Relaxed structures: P-3m1 Ac2O3(01-11) on C2/m As2Te3(001)

1 cell of Ac2O3(01-11) on 1 of As2Te3(001), with [2-1-10] along [010]; the film is strained by +1.8% and −1.6% in the plane and +0.5% along its normal. The learned potential PET-MAD placed the film on the substrate, for up to three pairs of terminations. DFT then relaxed up to 6 Å on each side of the interface, with the rest of the substrate held and the rest of the film rigid, and the same atoms of each slab alone.

The interface (12 Ac, 12 As, 18 O and 18 Te atoms), relaxed in r2SCAN+rVV10:
60
Lattice="4.0217 0 0 -2.0108 7.3267 0 0 0 60.48" pbc="T T F"
As 2.025 6.978 6.746
Te 0.003 2.103 7.593
Te 0.014 5.908 8.183
As 2.007 1.299 9.562
Te 2.012 3.805 10.659
Te -0.002 0.297 11.315
As 0 2.824 12.411
Te 0 5.442 13.871
Te 2.011 1.92 14.342
As 2.011 4.353 15.369
As 0 0.545 16.623
Te 0 2.978 17.649
Te 0 6.782 18.12
As 2.011 2.074 19.58
Te 2.011 4.606 20.666
Te 0 1.101 21.315
As 0 3.634 22.401
Te 0 6.252 23.86
Te 2.011 2.729 24.332
As 2.011 5.162 25.358
As 0 1.354 26.612
Te 0 3.788 27.639
Te 2.011 0.265 28.11
As 2.011 2.883 29.57
Te 2.007 5.394 30.703
Te -0.006 1.912 31.295
As -0.013 4.413 32.435
Te -0.016 7.169 33.531
Te 2.001 3.649 34.45
As 1.99 6.154 35.111
O -0.028 1.657 36.875
Ac 1.983 0.51 37.474
O 1.978 5.665 37.925
Ac -0.03 3.833 37.962
O 1.981 2.663 38.698
O -0.03 7.298 39.827
Ac 1.981 6.046 40.507
O -0.03 4.09 40.695
Ac 1.981 2.147 41.073
O -0.03 0.946 41.782
O 1.98 5.496 42.918
Ac -0.03 4.285 43.618
O 1.981 2.331 43.888
Ac -0.03 0.377 44.158
O -0.031 6.492 44.858
O -0.03 3.725 46.012
Ac 1.981 2.514 46.713
O -0.03 0.56 46.983
Ac -0.03 5.933 47.253
O 1.98 4.721 47.953
O 1.98 1.954 49.107
Ac -0.031 0.773 49.744
O -0.038 6.142 50.09
Ac 1.976 4.174 50.343
O -0.032 2.933 50.999
O -0.031 0.249 52.08
O 1.961 4.559 52.832
Ac -0.032 6.406 52.774
Ac -0.027 2.424 53.351
O 1.98 1.241 53.847

The strained slab of P-3m1 Ac2O3(01-11) alone (12 Ac and 18 O atoms), relaxed in r2SCAN+rVV10:
30
Lattice="4.0217 0 0 -2.0108 7.3267 0 0 0 30.24" pbc="T T F"
O -0.029 1.865 6.522
Ac 1.98 0.686 7.132
O 1.99 5.862 7.59
Ac -0.029 4.032 7.683
O 1.982 2.833 8.373
O 1.985 0.159 9.494
Ac 1.985 6.241 10.172
O -0.029 4.265 10.356
Ac 1.984 2.33 10.752
O -0.027 1.133 11.46
O 1.983 5.673 12.594
Ac -0.027 4.462 13.295
O 1.984 2.508 13.565
Ac -0.027 0.553 13.834
O -0.028 6.669 14.534
O -0.028 3.902 15.689
Ac 1.984 2.691 16.389
O -0.027 0.737 16.659
Ac -0.027 6.109 16.929
O 1.983 4.898 17.629
O 1.983 2.131 18.783
Ac -0.028 0.95 19.42
O -0.035 6.318 19.766
Ac 1.979 4.351 20.019
O -0.03 3.11 20.675
O -0.028 0.426 21.756
O 1.963 4.736 22.509
Ac -0.029 6.583 22.451
Ac -0.024 2.601 23.027
O 1.982 1.417 23.524
